Relaxed structures: Ni3Zn on amorphous Al2O3

The learned potential PET-MAD made the oxide and the electrode by melting and quenching. DFT then relaxed the atoms toward forces of 0.1 eV/Å.

A periodic stack of oxide and electrode (Al58Ni76O87Zn25), relaxed in r2SCAN:
246
Lattice="10.5 0 0 0 10.5 0 0 0 26.8918" pbc="T T T"
O 8.215 10.462 0.188
Al 4.916 4.793 0.452
O 5.408 3.033 0.63
Al 7.635 6.719 0.585
O 8.175 2.358 0.682
O 5.881 6.185 0.751
O 3.209 4.962 0.965
O 3.729 8.173 1.03
O 4.593 0.413 1.114
Al 2.105 7.308 1.229
O 0.698 6.062 1.303
Al 2.965 9.871 1.261
Al 0.774 1.803 1.387
O 6.885 8.259 1.55
Al 6.864 2.85 1.73
Al 8.466 0.627 1.779
O 1.608 3.22 1.884
Al 5.242 7.661 1.938
O 1.443 8.875 1.923
O 2.159 0.825 1.991
O 8.537 6.581 2.137
O 9.908 1.51 2.47
Al 2.16 4.84 2.499
O 9.13 9.582 2.472
O 6.921 1.185 2.57
Al 10.103 6.061 2.742
Al 5.333 0.4 2.76
O 6.683 4.176 2.768
Al 8.118 8.19 2.818
O 2.638 6.585 2.867
Al 2.723 2.215 3.115
O 5.057 9.192 3.087
Al 0.219 9.11 3.208
O 3.342 3.888 3.522
O 5.272 6.69 3.573
O 4.271 1.453 3.706
O 0.616 4.934 3.659
O 10.038 7.557 3.779
Al 6.537 5.366 4.024
Al 10.316 1.433 4.161
O 1.478 1.935 4.38
Al 3.357 7.038 4.441
O 7.539 8.311 4.509
O 0.011 10.211 4.605
Al 5.818 8.777 4.661
O 8.063 5.768 4.772
O 5.99 0.059 5.059
Al 3.944 4.24 5.146
O 1.976 8.131 5.084
O 8.95 1.962 5.166
Al 9.002 7.121 5.267
O 5.639 4.659 5.448
Al 1.046 4.952 5.381
O 2.799 5.571 5.438
Al 4.625 1.335 5.511
Al 7.396 1.058 5.625
O 4.396 8.208 5.572
O 3.156 0.39 6.048
O 3.539 2.781 6.024
Al 1.93 1.906 6.136
O 0.054 6.194 6.08
O 6.181 2.216 6.179
Al 3.004 9.166 6.182
O 0.806 3.476 6.312
Al 9.93 10.175 6.323
Al 0.89 7.67 6.485
O 9.726 8.404 6.452
O 8.265 0.03 6.693
O 0.383 1.104 6.838
Al 9.742 2.697 6.801
Al 6.617 3.908 6.848
O 8.42 3.852 7.045
O 1.802 8.825 7.451
Ni 5.753 1.862 8.24
Zn 8.546 8.111 8.215
Ni 7.926 0.272 8.586
Zn 4.47 6.008 8.558
Zn 3.76 3.401 8.667
Zn 5.556 9.995 8.659
Zn 8.795 4.867 8.799
Ni 1.341 9.924 9.009
Ni 5.999 4.201 9.118
Ni 2.207 5.369 9.051
Ni 10.059 1.413 9.17
Ni 6.898 6.531 9.172
Zn 3.534 0.952 9.416
Ni 7.735 2.553 9.481
Ni 1.347 3.176 9.455
Ni 1.011 7.603 9.805
Ni 5.079 7.961 9.854
Ni 9.657 9.54 9.873
Ni 7.269 8.917 10.067
Ni 9.07 6.934 10.18
Ni 0.313 5.261 10.345
Ni 3.021 9.083 10.381
Ni 5.52 2.199 10.481
Ni 1.502 1.117 10.711
Ni 9.605 3.22 10.681
Ni 3.067 6.744 10.729
Ni 5.296 5.752 10.836
Ni 3.276 4.327 10.932
Ni 7.533 4.791 10.888
Zn 7.415 0.658 10.957
Ni 5.08 10.245 10.995
Ni 9.734 0.966 11.565
Zn 7.069 7.11 11.633
Ni 3.516 2.071 11.716
Zn 0.893 9.506 11.667
Ni 1.19 3.347 11.785
Ni 0.113 7.139 11.915
Ni 7.581 2.802 12.12
Ni 4.555 8.149 12.106
Zn 8.918 9.045 12.135
Ni 5.335 3.782 12.185
Ni 3.113 10.364 12.303
Zn 9.542 4.923 12.442
Ni 1.792 5.502 12.413
Ni 6.648 9.44 12.562
Ni 5.646 1.368 12.787
Zn 4.21 5.884 12.949
Ni 2.246 7.835 12.866
Zn 1.53 1.579 13.315
Ni 9.679 2.605 13.274
Ni 7.934 0.769 13.374
Ni 3.147 3.669 13.387
Zn 7.016 5.012 13.549
Ni 8.661 6.974 13.535
Ni 10.058 0.252 13.826
Ni 6.181 7.474 13.788
Ni 0.05 8.528 13.875
Ni 4.797 9.73 13.866
Ni 0.395 6.229 14.15
Ni 0.872 3.914 14.176
Ni 3.725 1.32 14.328
Zn 2.213 9.809 14.413
Ni 3.878 7.752 14.573
Ni 7.734 2.719 14.692
Zn 5.267 3.247 14.672
Ni 8.106 9.105 14.669
Ni 9.081 4.872 14.924
Ni 6.238 0.648 15.037
Zn 2.678 5.56 14.977
Ni 5.204 5.821 15.232
Ni 0.158 1.891 15.466
Ni 1.644 7.757 15.474
Ni 7.512 6.713 15.617
Ni 2.662 3.227 15.74
Ni 0.258 9.916 15.828
Ni 9.729 7.455 15.887
Ni 5.785 8.364 15.928
Ni 8.533 0.649 16.047
Ni 4 9.857 16.098
Ni 7.03 4.503 16.231
Ni 0.526 5.005 16.299
Zn 2.145 0.962 16.494
Ni 4.52 1.68 16.537
Zn 9.142 3.202 16.778
Ni 3.519 7.052 16.838
Ni 4.726 4.206 16.905
Zn 6.742 2.252 16.987
Zn 7.719 8.5 17.307
Ni 6.062 10.412 17.296
Ni 8.964 5.73 17.384
Ni 5.877 6.388 17.378
Ni 2.055 9.163 17.378
Ni 1.013 3.003 17.472
Ni 0.952 7.008 17.532
Zn 2.517 5.045 17.681
Ni 9.982 8.964 17.732
Ni 0.007 0.8 17.805
Zn 3.289 2.721 18.224
Zn 4.752 8.553 18.165
Ni 3.721 0.289 18.37
Zn 8.094 0.371 18.466
O 9.432 5.966 19.288
Al 9.925 7.642 19.714
O 0.24 0.566 19.812
O 3.071 10.498 20.2
O 7.968 1.53 20.255
Al 1.399 9.847 20.283
O 1.135 8.071 20.357
Al 9.293 4.738 20.513
Al 9.651 1.545 20.718
O 10.267 3.222 20.71
O 7.564 4.257 20.708
Al 3.732 1.546 20.771
O 5.116 2.73 20.775
O 8.897 8.324 20.904
Al 6.862 2.676 21.029
O 6.259 7.117 21.12
O 0.904 5.579 21.194
O 2.718 2.973 21.261
Al 1.249 3.872 21.48
Al 2.081 6.939 21.48
O 3.466 5.623 21.599
O 3.563 8.073 21.681
Al 4.232 4.008 21.771
Al 7.446 8.329 21.805
Al 7.269 5.734 21.921
O 9.047 5.512 22.115
Al 4.774 6.781 22.105
O 1.538 10.124 22.108
O 4.161 0.72 22.392
O 9.544 0.908 22.427
O 5.737 4.959 22.4
Al 3.268 9.669 22.356
O 6.942 9.831 22.425
O 6.765 2.024 22.792
Al 7.856 0.621 23.037
Al 0.061 5.812 23.007
O 0.792 4.118 23.166
O 1.277 7.169 23.196
O 7.494 7.191 23.206
Al 0.468 0.303 23.299
Al 5.1 1.744 23.495
O 4.371 3.338 23.483
O 4.92 6.691 23.954
O 3.208 9.102 24.078
Al 5.174 4.87 24.209
O 1.081 1.696 24.261
Al 0.364 3.299 24.622
Al 1.644 8.223 24.623
O 9.886 5.738 24.665
Al 6.527 7.219 24.665
O 0.7 9.767 24.724
O 8.154 0.386 24.769
O 6.812 5.196 24.953
O 4.915 0.993 25.145
O 9.137 3.076 25.084
Al 8.487 4.784 25.284
O 5.846 8.967 25.299
Al 4.285 9.753 25.299
Al 1.533 0.724 25.712
O 4.222 4.583 25.703
Al 7.5 9.484 25.848
O 7.795 7.712 25.942
O 1.061 4.298 25.951
Al 8.817 1.512 26.133
O 1.439 7.266 26.153
O 2.801 2.217 26.391
Al 2.684 3.985 26.446
Al 0.172 5.89 26.372
O 2.81 10.126 26.355
O 0.147 1.299 26.709
Al 4.455 1.689 26.771
O 8.879 5.463 26.857

A periodic stack of oxide and electrode (Al58Ni76O87Zn25), relaxed in r2SCAN:
246
Lattice="10.5 0 0 0 10.5 0 0 0 26.1387" pbc="T T T"
O 7.508 8.206 0.193
Al 9.871 3.109 0.434
O 1.882 5.708 0.523
O 6.891 5.468 0.748
Al 0.237 6.134 0.72
O 1.153 2.972 1.062
O 4.27 1.517 1.243
O 9.053 1.686 1.25
O 4.103 4.394 1.193
O 6.52 2.983 1.399
O 9.821 4.713 1.355
O 2.388 9.358 1.417
O 6.664 0.007 1.544
Al 9.915 0.139 1.613
Al 4.879 10.226 1.56
Al 7.394 1.549 1.861
Al 2.795 5.331 1.94
Al 7.222 8.798 1.866
Al 4.856 2.98 2.029
O 0.243 7.45 1.967
O 5.444 8.431 2.042
O 0.819 0.815 2.34
O 8.945 9.376 2.424
Al 6.921 5.692 2.51
Al 1.768 8.131 2.502
O 3.034 6.946 2.716
O 7.745 7.247 2.744
Al 1.295 2.626 2.81
Al 2.361 0.135 2.951
Al 9.522 4.49 3.088
Al 9.399 7.675 3.21
O 4.122 10.325 3.212
O 2.084 4.395 3.286
O 7.809 4.402 3.338
Al 4.662 7.447 3.284
O 5.427 5.861 3.419
O 7.417 1.667 3.575
O 2.516 1.755 3.74
O 10.281 3.04 3.693
O 5.298 3.245 3.722
O 9.876 5.974 3.836
O 1.512 9.271 3.873
Al 7.068 3.233 4.482
Al 4.845 4.571 4.847
O 4.604 8.319 4.815
O 9.587 0.381 4.933
O 9.828 8.089 4.938
Al 4.737 10.091 4.878
Al 7.82 0.751 5.042
Al 2.3 4.818 5.054
Al 0.254 9.554 5.183
Al 10.02 2.133 5.253
O 3.701 5.906 5.326
O 6.356 10.442 5.344
Al 2.669 1.932 5.514
Al 9.999 6.385 5.54
O 3.425 3.527 5.58
O 8.305 2.445 5.665
O 6.359 4.377 5.738
O 3.421 0.326 5.908
O 0.997 5.541 5.922
O 1.039 2.259 6.003
Al 4.346 7.29 6.246
O 8.726 5.841 6.539
O 5.941 6.879 6.836
O 0.905 9.736 6.763
Al 7.054 5.483 6.998
O 3.282 8.221 7.257
Al 2.58 9.857 7.345
Zn 1.369 5.229 7.824
Ni 6.587 8.15 8.169
Ni 10.107 10.031 8.332
Ni 9.432 5.835 8.426
Zn 8.92 1.72 8.524
Zn 4.256 2.711 8.531
Zn 5.225 0.002 8.584
Ni 7.589 10.263 8.846
Ni 7.949 3.943 8.943
Ni 2.752 7.413 9.01
Zn 0.307 7.762 9.043
Ni 3.424 5.06 9.14
Ni 2.886 0.859 9.167
Ni 6.544 2.036 9.268
Ni 2.031 3.185 9.389
Ni 7.31 6.218 9.417
Zn 5.721 4.407 9.584
Ni 8.533 8.267 9.7
Ni 0.453 1.469 9.87
Zn 10.191 3.874 9.871
Zn 4.979 6.889 9.934
Ni 1.42 9.734 9.936
Ni 1.188 5.774 10.018
Ni 3.862 9.309 10.307
Ni 6.262 8.896 10.371
Ni 9.291 10.439 10.529
Zn 4.669 1.086 10.793
Ni 9.376 6.267 10.751
Ni 8.544 2.357 10.862
Ni 3.883 3.51 10.987
Ni 7.03 0.562 11.111
Ni 7.692 4.632 11.204
Ni 2.298 1.693 11.349
Ni 3.185 5.814 11.363
Zn 2.201 8.003 11.416
Ni 10.268 8.389 11.395
Ni 6.194 2.865 11.565
Ni 1.588 3.979 11.622
Ni 7.102 6.958 11.634
Ni 5.442 5.206 11.974
Zn 0.63 0.022 12.125
Ni 8.05 9.055 12.095
Ni 0.001 2.311 12.232
Ni 4.678 7.57 12.226
Ni 0.859 6.261 12.32
Zn 9.731 4.557 12.455
Zn 5.607 9.701 12.583
Zn 3.067 10.141 12.663
Ni 8.79 0.72 12.829
Ni 4.172 2.008 12.902
Ni 8.1 3.026 13.203
Ni 3.503 4.34 13.231
Zn 9.21 7.079 13.223
Zn 6.469 1.334 13.414
Ni 7.369 5.328 13.46
Zn 2.796 6.718 13.629
Ni 0.924 8.573 13.59
Ni 1.863 1.765 13.71
Ni 5.724 3.645 13.929
Zn 1.246 4.216 14.005
Zn 6.8 7.67 13.993
Ni 5.003 5.954 14.32
Ni 8.816 9.289 14.358
Ni 0.058 0.377 14.456
Ni 10.013 2.688 14.616
Zn 4.409 8.437 14.584
Ni 4.388 0.373 14.658
Ni 0.596 6.488 14.742
Ni 9.282 5.008 14.818
Ni 6.57 9.949 14.88
Zn 3.562 2.783 15.094
Ni 2.21 10.155 15.094
Ni 8.26 1.154 15.207
Ni 7.601 3.505 15.564
Ni 5.909 1.89 15.699
Ni 2.813 5.271 15.667
Ni 6.914 5.771 15.779
Ni 2.304 7.784 15.762
Ni 0.16 8.809 15.855
Zn 8.713 7.389 16.039
Ni 1.359 1.908 16.106
Ni 5.084 4.253 16.236
Ni 0.72 4.371 16.332
Ni 6.218 8.21 16.443
Ni 8.093 9.733 16.704
Ni 10.034 0.497 16.765
Ni 3.507 1.027 16.835
Zn 4.483 6.597 16.779
Ni 3.95 9.193 16.811
Zn 9.559 2.857 17.017
Ni 0.445 6.617 17.01
Ni 5.808 0.049 17.108
Ni 8.976 5.201 17.131
Ni 2.914 3.379 17.324
Ni 1.699 10.03 17.3
Ni 7.56 1.679 17.595
Ni 5.182 2.394 17.795
Ni 6.898 4.148 17.817
Ni 7.075 6.604 17.907
Ni 2.271 7.583 18.058
Zn 10.139 8.909 18.137
O 2.307 3.752 19.098
Al 2.73 5.463 19.195
O 3.763 8.018 19.17
Al 8.92 4.661 19.402
Al 5.323 8.804 19.354
O 8.073 1.856 19.528
O 6.875 9.679 19.649
O 6.434 7.219 19.745
O 7.151 4.507 19.82
O 9.567 8.286 19.91
O 10.171 3.469 20.045
O 1.713 6.8 20.018
Al 7.841 8.309 20.206
Al 1.5 2.842 20.349
Al 5.878 5.582 20.337
Al 7.05 0.759 20.407
O 0.548 1.186 20.354
O 4.093 5.412 20.387
Al 9.432 1.833 20.712
Al 0.11 7.119 20.73
O 9.576 5.705 20.773
Al 3.184 8.025 20.845
O 4.68 9.105 21.12
O 5.61 1.154 21.293
O 2.652 1.718 21.381
O 1.963 9.195 21.431
O 8.522 0.375 21.451
Al 1.488 0.387 21.577
O 1.66 4.291 21.638
Al 10.364 4.398 21.774
O 7.677 8.257 21.954
Al 4.244 1.892 22.077
O 6.15 5.689 22.136
Al 3.217 5.082 22.181
O 9.853 2.726 22.289
O 3.132 6.982 22.287
O 4.49 3.614 22.371
O 0.231 7.335 22.536
Al 5.164 9.859 22.681
Al 6.579 7.245 22.88
Al 8.363 9.822 22.869
Al 1.34 8.63 23.038
O 7.364 2.997 23.147
Al 6.026 4.156 23.075
O 0.713 10.367 23.15
O 9.691 4.975 23.384
O 6.727 10.311 23.367
O 4.244 0.749 23.491
O 5.198 8.169 23.482
Al 9.142 3.268 23.813
Al 9.417 6.719 23.779
O 9.163 8.669 23.944
Al 7.165 1.397 23.98
O 3.255 5.374 23.995
O 8.847 0.876 24.109
Al 3.755 7.16 24.056
O 7.531 6.608 24.219
O 2.413 8.43 24.489
Al 0.032 0.6 24.669
O 5.716 4.409 24.797
O 0.185 2.496 24.959
O 3.425 2.888 25.213
O 6.173 1.891 25.29
O 1.787 0.622 25.438
Al 4.494 1.347 25.364
O 8.498 3.536 25.483
Al 4.043 4.744 25.455
O 9.956 6.941 25.523
O 4.723 6.65 25.554
Al 1.853 2.366 25.713
Al 6.512 6.774 25.735
Al 9.109 8.529 25.668
Al 2.669 9.632 25.818
O 4.357 10.087 25.927
Al 6.835 3.769 26.003
O 10.055 9.958 26.105

A periodic stack of oxide and electrode (Al58Ni76O87Zn25), relaxed in r2SCAN:
246
Lattice="10.5 0 0 0 10.5 0 0 0 27.2277" pbc="T T T"
Al 3.22 6.096 0.078
O 6.626 3.57 0.248
O 9.393 4.544 0.278
Al 0.774 0.696 0.378
O 3.868 4.348 0.416
O 6.641 6.037 0.412
O 4.422 1.549 0.58
Al 6.196 1.903 0.572
Al 3.919 10.317 0.7
O 1.473 6.111 0.815
O 2.113 10.034 0.755
Al 3.223 2.81 0.886
Al 6.025 7.679 1.011
Al 1.474 8.031 0.962
Al 7.768 4.814 1.102
O 10.174 8.308 1.165
Al 0.009 5.37 1.391
O 4.353 6.914 1.359
O 5.327 9.579 1.469
O 0.102 1.372 1.847
O 9.104 6.228 2.103
O 6.655 1.454 2.189
O 6.983 7.93 2.438
O 8.54 9.915 2.405
Al 8.844 8.108 2.546
O 2.719 2.596 2.581
O 0.632 4.315 2.636
O 2.188 7.935 2.615
Al 6.733 10.146 2.581
O 7.843 4.177 2.732
Al 0.946 2.6 2.826
Al 3.668 6.814 3.025
Al 9.661 0.577 3.301
Al 7.089 2.759 3.504
O 3.087 5.22 3.56
Al 8.511 5.716 3.792
O 5.323 3.162 3.985
O 8.354 1.538 4.068
Al 3.512 3.428 4.079
Al 1.41 8.531 4.088
O 0.356 1.771 4.219
Al 1.258 5.186 4.217
O 8.652 7.554 4.197
O 0.084 9.702 4.206
O 6.405 9.69 4.238
O 4.661 7.567 4.302
Al 6.715 7.777 4.338
O 6.797 5.934 4.451
O 9.938 5.133 4.722
O 1.396 6.914 4.874
O 2.661 9.454 4.899
O 1.877 3.712 5.073
O 7.424 3.401 5.319
O 3.804 1.976 5.445
Al 3.886 8.347 5.687
Al 3.123 0.423 5.845
Al 0.831 2.446 5.767
Al 5.477 2.623 5.792
Al 8.351 1.905 5.857
Al 6.731 4.937 5.885
Al 6.285 10.006 5.98
Al 0.126 10.138 6.02
O 6.582 1.248 6.213
O 6.774 8.236 6.17
O 9.103 0.367 6.447
O 1.459 0.87 6.384
O 4.533 9.894 6.369
O 9.811 3.047 6.469
Al 9.669 4.859 6.464
O 5.403 4.159 6.703
O 8.108 5.722 6.733
Al 1.348 7.119 6.705
O 0.498 8.651 6.808
O 3.061 7.521 6.983
O 0.422 5.756 7.297
Al 7.736 7.4 7.439
Zn 8.557 10.175 8.339
Zn 3.608 8.399 8.84
Ni 0.441 8.944 8.75
Zn 5.886 4.416 8.894
Zn 5.434 0.312 9.037
Ni 6.45 8.65 9.074
Zn 10.094 5.853 9.328
Ni 7.359 6.293 9.427
Zn 1.152 1 9.539
Zn 3.301 4.921 9.451
Ni 9.208 1.689 9.585
Ni 8.807 8.115 9.591
Ni 6.861 2.201 9.659
Ni 0.182 3.432 9.747
Ni 5.048 6.716 9.895
Ni 4.543 2.75 10.023
Ni 8.247 4.131 10.074
Ni 3.454 0.702 10.373
Ni 1.988 9.386 10.504
Ni 7.574 10.405 10.509
Ni 2.266 2.894 10.625
Ni 9.949 10.038 10.574
Ni 2.856 7.114 10.767
Ni 0.357 7.684 10.84
Ni 4.786 9.108 10.917
Ni 1.429 5.235 10.956
Ni 6.892 7.855 11.19
Ni 5.601 0.95 11.326
Ni 6.434 5.433 11.343
Ni 8.764 6.208 11.366
Ni 8.271 2.27 11.55
Ni 0.121 1.708 11.684
Ni 3.924 4.69 11.721
Ni 6.054 3.248 11.759
Ni 9.979 4.136 11.834
Ni 2.194 0.707 12.331
Ni 3.866 2.424 12.384
Zn 4.808 6.898 12.405
Ni 8.956 8.369 12.38
Zn 3.018 8.778 12.639
Ni 0.592 9.49 12.554
Ni 6.77 9.697 12.631
Ni 8.963 0.249 12.704
Ni 0.193 6.372 12.741
Zn 1.541 3.439 12.887
Ni 7.926 4.34 12.877
Ni 2.448 6.17 12.961
Ni 7.262 6.772 13.23
Ni 4.52 0.34 13.344
Zn 6.851 1.518 13.28
Ni 5.733 4.829 13.584
Ni 9.359 2.544 13.663
Ni 5.246 8.653 13.953
Ni 0.503 0.927 14.064
Zn 3.443 4.431 14.335
Ni 9.993 4.683 14.263
Ni 1.314 8.058 14.297
Ni 2.731 1.657 14.43
Ni 4.991 2.54 14.487
Zn 9.346 7.008 14.561
Ni 7.512 8.711 14.738
Zn 9.807 9.464 14.714
Ni 3.647 7.034 14.756
Ni 3.244 9.562 14.892
Ni 8.417 0.862 15.019
Ni 7.236 2.995 15.062
Ni 7.786 5.222 15.149
Ni 6.166 0.203 15.208
Ni 5.965 6.776 15.166
Zn 1.359 5.863 15.307
Zn 1 3.017 15.364
Ni 5.41 4.573 15.888
Ni 1.303 10.024 15.986
Ni 4.136 0.883 16.086
Ni 9.294 3.233 16.112
Ni 3.408 3.18 16.435
Ni 2.355 7.962 16.438
Zn 5.063 8.686 16.428
Ni 10.093 0.96 16.609
Ni 10.285 7.996 16.573
Ni 9.842 5.485 16.669
Zn 7.961 7.09 16.722
Ni 5.766 2.396 16.75
Ni 3.335 5.683 16.806
Ni 8.203 9.728 16.815
Zn 1.858 1.531 17.295
Ni 7.96 1.699 17.303
Ni 1.385 4.27 17.36
Zn 7.43 4.266 17.41
Ni 5.61 6.413 17.442
Ni 3.271 9.896 17.529
Ni 6.01 0.169 17.697
Ni 1.223 6.568 17.876
Ni 10.259 2.707 18.207
Zn 4.766 4.21 18.226
Zn 1.06 9.087 18.267
Ni 3.569 7.531 18.351
Zn 6.755 8.417 18.386
Zn 4.154 1.588 18.454
Ni 6.372 2.486 19
Zn 7.964 0.135 19.107
O 4.033 8.492 20.011
O 0.326 2.469 20.114
O 1.363 10.108 20.093
Al 1.065 6.602 20.191
O 6.953 7.222 20.226
O 9.331 10.112 20.462
Al 0.146 0.8 20.578
O 1.894 5.101 20.688
Al 5.314 7.572 20.746
Al 2.648 9.197 20.81
O 6.502 2.94 20.878
O 9.879 7.056 20.907
O 4.811 5.793 20.972
Al 1.064 3.593 21.24
Al 6.05 4.55 21.35
Al 8.152 6.749 21.387
O 2.011 7.628 21.453
Al 9.735 8.763 21.51
Al 3.407 4.809 21.634
O 2.7 3.123 21.871
O 7.447 0.503 22.139
O 5.59 8.793 22.062
O 7.423 5.336 22.244
Al 6.369 1.909 22.283
O 2.86 10.139 22.33
O 0.002 1.142 22.421
O 8.282 8.21 22.448
O 0.091 4.283 22.477
O 4.962 3.912 22.692
O 0.255 9.175 22.87
Al 7.111 9.432 22.924
O 4.87 1.164 22.951
Al 8.825 1.26 23.085
Al 2.452 7.212 23.115
Al 4.499 9.756 23.122
Al 3.587 2.378 23.211
O 3.272 5.685 23.201
Al 1.346 0.119 23.321
O 7.696 2.691 23.333
Al 7.598 4.411 23.826
Al 0.23 5.183 23.895
O 0.926 6.825 23.965
O 3.539 8.35 23.979
O 2.133 1.552 24.081
Al 4.463 4.877 24.318
O 6.003 9.631 24.3
O 8.61 0.057 24.354
Al 0.162 8.394 24.464
O 9.068 4.978 24.625
O 3.596 3.366 24.771
O 6.206 4.665 24.915
O 1.429 9.626 24.962
Al 2.012 2.802 25.335
O 0.91 4.196 25.279
Al 2.953 8.903 25.546
O 9.554 7.935 25.636
O 9.441 2.336 25.67
O 4.297 5.894 25.847
Al 8.624 0.883 25.883
Al 9.744 3.963 25.918
Al 6.139 9.797 26.02
O 4.334 9.776 26.272
O 6.922 0.852 26.53
Al 5.604 4.886 26.689
O 2.522 7.75 26.747
O 9.757 10.474 26.905
O 1.838 2.16 27.026
O 7.184 8.684 26.993
Al 9.078 8.791 27.012
